Relaxed structures: P63/mmc Ti2AlC(0001) on P63mc AlN(0001)B

4 cells of Ti2AlC(0001) on 4 of AlN(0001)B, with [2-1-10] along [11-20]; the film is strained by +1.6% and +1.6% in the plane and −0.8% along its normal. The learned potential PET-MAD placed the film on the substrate, for up to three pairs of terminations. DFT then relaxed up to 6 Å on each side of the interface, with the rest of the substrate held and the rest of the film rigid, and the same atoms of each slab alone.

The interface (44 Al, 8 C, 36 N and 16 Ti atoms), relaxed in r2SCAN+rVV10:
104
Lattice="6.2031 0 0 3.1016 5.3721 0 0 0 48" pbc="T T F"
N 3.1 5.369 6.721
Al 1.361 0.788 7.805
Al 4.839 0.787 7.804
Al 3.099 3.798 7.805
N 3.099 1.789 8.168
Al 6.2 3.582 8.431
N 6.2 1.818 8.638
N 4.672 4.463 8.64
N 7.728 4.463 8.639
Al 3.1 1.791 10.28
Al 6.202 1.767 10.504
Al 4.63 4.489 10.506
Al 7.775 4.49 10.505
N 1.576 0.911 11.029
N 4.624 0.911 11.029
N 3.1 3.551 11.03
N 6.202 3.581 11.047
Al 1.551 0.895 12.932
Al 4.652 0.895 12.932
Al 3.102 3.581 12.932
Al 6.203 3.581 12.932
N 3.102 1.791 13.521
N 6.203 1.791 13.521
N 4.652 4.477 13.521
N 7.754 4.477 13.521
Al 3.102 1.791 15.418
Al 6.203 1.791 15.418
Al 4.652 4.477 15.418
Al 7.754 4.477 15.418
N 1.551 0.895 16.007
N 4.652 0.895 16.007
N 3.102 3.581 16.007
N 6.203 3.581 16.007
Al 1.551 0.895 17.904
Al 4.652 0.895 17.904
Al 3.102 3.581 17.904
Al 6.203 3.581 17.904
N 3.102 1.791 18.493
N 6.203 1.791 18.493
N 4.652 4.477 18.493
N 7.754 4.477 18.493
Al 3.102 1.791 20.39
Al 6.203 1.791 20.39
Al 4.652 4.477 20.39
Al 7.754 4.477 20.39
N 1.551 0.895 20.979
N 4.652 0.895 20.979
N 3.102 3.581 20.979
N 6.203 3.581 20.979
Al 1.551 0.895 22.876
Al 4.652 0.895 22.876
Al 3.102 3.581 22.876
Al 6.203 3.581 22.876
N 3.103 1.791 23.482
N 6.202 1.792 23.481
N 4.652 4.475 23.481
N 7.754 4.477 23.477
Al 3.106 1.794 25.371
Al 6.2 1.793 25.37
Al 4.652 4.473 25.37
Al 7.755 4.478 25.363
N 1.551 0.896 25.946
N 4.653 0.891 25.971
N 3.098 3.584 25.971
N 6.208 3.584 25.971
Al 1.552 0.897 27.803
Al 4.658 0.832 27.869
Al 3.049 3.619 27.869
Al 6.254 3.611 27.867
N 3.099 1.789 28.493
N 6.211 1.792 28.498
N 4.657 4.483 28.497
Ti 0.036 0.021 30.017
Ti 3.057 0.019 30.021
Ti 1.544 2.639 30.021
Ti 4.653 2.687 30.048
C 1.55 0.895 31.18
C 4.65 0.887 31.16
C 3.092 3.585 31.16
C 6.207 3.584 31.16
Ti 3.11 1.796 32.294
Ti 6.19 1.797 32.298
Ti 4.651 4.463 32.298
Ti 7.75 4.475 32.267
Al 0.001 0.002 34.533
Al 3.103 0.002 34.533
Al 1.552 2.688 34.533
Al 4.654 2.688 34.533
Ti 3.104 1.793 36.764
Ti 6.205 1.793 36.764
Ti 4.654 4.479 36.764
Ti 7.756 4.479 36.764
C 1.553 0.897 37.898
C 4.655 0.897 37.898
C 3.104 3.583 37.898
C 6.205 3.583 37.898
Ti 0.002 0.002 39.048
Ti 3.104 0.002 39.048
Ti 1.553 2.687 39.048
Ti 4.654 2.687 39.048
Al 3.109 1.793 41.263
Al 6.21 1.793 41.263
Al 4.659 4.479 41.263
Al 7.761 4.479 41.263

The strained slab of P63/mmc Ti2AlC(0001) alone (8 Al, 8 C and 16 Ti atoms), relaxed in r2SCAN+rVV10:
32
Lattice="6.2031 0 0 3.1016 5.3721 0 0 0 25.6" pbc="T T F"
Ti 3.098 0 7.181
Ti 6.199 0.001 7.18
Ti 4.649 2.686 7.18
Ti 7.749 2.686 7.181
C 1.549 0.897 8.263
C 4.651 0.897 8.264
C 3.1 3.584 8.263
C 6.202 3.584 8.264
Ti 3.101 1.793 9.434
Ti 6.202 1.793 9.434
Ti 4.651 4.479 9.434
Ti 7.753 4.479 9.434
Al 3.1 0.002 11.681
Al 6.201 0.002 11.681
Al 4.65 2.688 11.681
Al 7.752 2.688 11.681
Ti 3.1 1.794 13.912
Ti 6.202 1.794 13.912
Ti 4.651 4.48 13.912
Ti 7.753 4.48 13.912
C 1.55 0.898 15.047
C 4.651 0.898 15.047
C 3.101 3.584 15.047
C 6.202 3.584 15.047
Ti 3.1 0.002 16.197
Ti 6.202 0.002 16.197
Ti 4.651 2.688 16.197
Ti 7.753 2.688 16.197
Al 3.105 1.794 18.412
Al 6.207 1.794 18.412
Al 4.656 4.48 18.412
Al 7.758 4.48 18.412
